Relaxed surfaces of PrRhGe2 (Cmcm)

Miller indices refer to the conventional cell with roughly a = 4.3 Å, b = 17.1 Å, c = 4.3 Å. A slab's termination, or an adsorbate's site, needn't be the most stable one. Unless it was free, the lattice is the bulk crystal's, which may come from another functional.

A (131) slab (16 Ge, 8 Pr and 8 Rh atoms), relaxed in r2SCAN:
32
Lattice="6.1527 0 0 -1.5128 9.726 0 0 0 25.2708" pbc="T T F"
Rh 2.426 0.238 8.324
Ge 2.713 8.402 8.344
Ge 0.785 4.516 8.392
Pr 5.553 1.653 8.569
Ge -0.902 8.424 8.564
Ge 2.479 2.64 8.774
Pr 3.95 5.522 8.893
Rh 0.926 6.848 9.095
Rh 3.851 8.756 10.633
Ge 3.83 3.167 10.991
Pr 2.351 0.22 11.099
Ge -0.619 7.038 11.16
Ge 2.261 7.013 11.208
Pr 0.797 4.174 11.519
Ge 5.458 1.219 11.619
Rh 3.895 5.357 12.068
Rh 0.778 7.288 13.203
Ge 0.729 1.7 13.652
Pr 3.877 8.471 13.752
Ge -0.86 5.607 14.111
Ge 2.413 5.632 14.063
Pr 3.836 2.7 14.172
Ge 0.844 9.478 14.28
Rh 0.823 3.889 14.638
Rh 3.747 5.797 16.175
Pr 0.724 7.123 16.378
Ge 3.707 0.279 16.497
Pr 0.634 1.266 16.702
Ge -0.577 4.221 16.707
Rh 3.76 2.681 16.947
Ge 1.96 4.243 16.926
Ge 3.888 8.129 16.879

A (001) slab (12 Ge, 6 Pr and 6 Rh atoms), relaxed in r2SCAN:
24
Lattice="4.3625 0 0 -2.1813 8.5617 0 0 0 26.4066" pbc="T T F"
Ge 2.182 4.324 7.658
Rh 0.001 5.495 7.783
Ge 0.001 7.94 7.889
Pr 0 1.797 7.989
Rh 2.18 3.085 9.882
Ge -0.001 4.309 9.902
Pr 2.181 6.707 9.928
Ge 2.18 0.659 10.036
Pr 0 1.873 12.141
Ge 2.181 4.266 12.082
Rh 0 5.439 12.103
Ge 0.001 7.84 12.153
Ge 2.18 0.722 14.253
Rh 2.181 3.123 14.304
Ge 0 4.296 14.325
Pr 2.181 6.689 14.266
Ge 0.001 7.902 16.371
Pr 0 1.855 16.478
Ge 2.182 4.252 16.505
Rh 0.001 5.477 16.525
Pr 2.182 6.765 18.418
Ge 2.181 0.622 18.517
Rh 2.181 3.066 18.623
Ge -0.001 4.237 18.748

A (110) slab (12 Ge, 6 Pr and 6 Rh atoms), relaxed in r2SCAN:
24
Lattice="4.3386 0 0 0 8.8352 0 0 0 27.3308" pbc="T T F"
Pr 1.085 2.916 8.099
Ge 3.254 5.25 8.194
Rh 1.085 6.28 8.729
Ge 1.085 8.683 8.933
Ge 3.254 1.113 9.774
Rh 3.254 3.502 10.135
Ge 1.085 4.677 10.547
Pr 3.254 7.035 11.019
Pr 1.085 1.762 12.068
Ge 3.254 4.146 12.549
Rh 1.085 5.278 12.924
Ge 1.085 7.628 13.415
Ge 3.254 0.13 13.915
Rh 3.254 2.48 14.407
Ge 1.085 3.612 14.781
Pr 3.254 5.996 15.263
Pr 1.085 0.723 16.312
Ge 3.254 3.081 16.783
Rh 1.085 4.256 17.196
Ge 1.085 6.645 17.557
Ge 3.254 7.911 18.398
Rh 3.254 1.478 18.601
Ge 1.085 2.508 19.137
Pr 3.254 4.842 19.231

A (111) slab (16 Ge, 8 Pr and 8 Rh atoms), relaxed in r2SCAN:
32
Lattice="6.1527 0 0 1.5466 8.6987 0 0 0 27.2534" pbc="T T F"
Pr 4.055 7.608 8.282
Ge 7.042 8.567 8.387
Ge 2.908 4.481 8.607
Rh 1.225 6.168 8.588
Ge 5.398 4.945 9.125
Ge 0.967 1.173 9.888
Rh 1.075 3.626 10.072
Pr 4.079 2.141 10.223
Rh 3.677 5.799 10.75
Pr 6.916 7.075 11.2
Ge 3.817 8.174 11.345
Ge 5.399 4.368 11.971
Ge 2.284 4.318 12.104
Ge 3.847 0.599 12.964
Pr 0.778 1.726 13.164
Rh 3.891 2.987 13.434
Rh 6.867 5.168 13.82
Pr 3.828 6.429 14.089
Ge 6.912 7.556 14.289
Ge 2.322 3.837 15.15
Ge 5.36 3.786 15.282
Ge 2.336 8.68 15.909
Pr 3.843 1.08 16.053
Rh 0.929 2.356 16.504
Pr 6.679 6.013 17.03
Rh 3.531 4.529 17.181
Ge 3.639 6.982 17.365
Ge 5.361 3.21 18.128
Ge 1.698 3.674 18.646
Rh 3.381 1.987 18.666
Ge 5.264 8.286 18.867
Pr 0.551 0.546 18.972
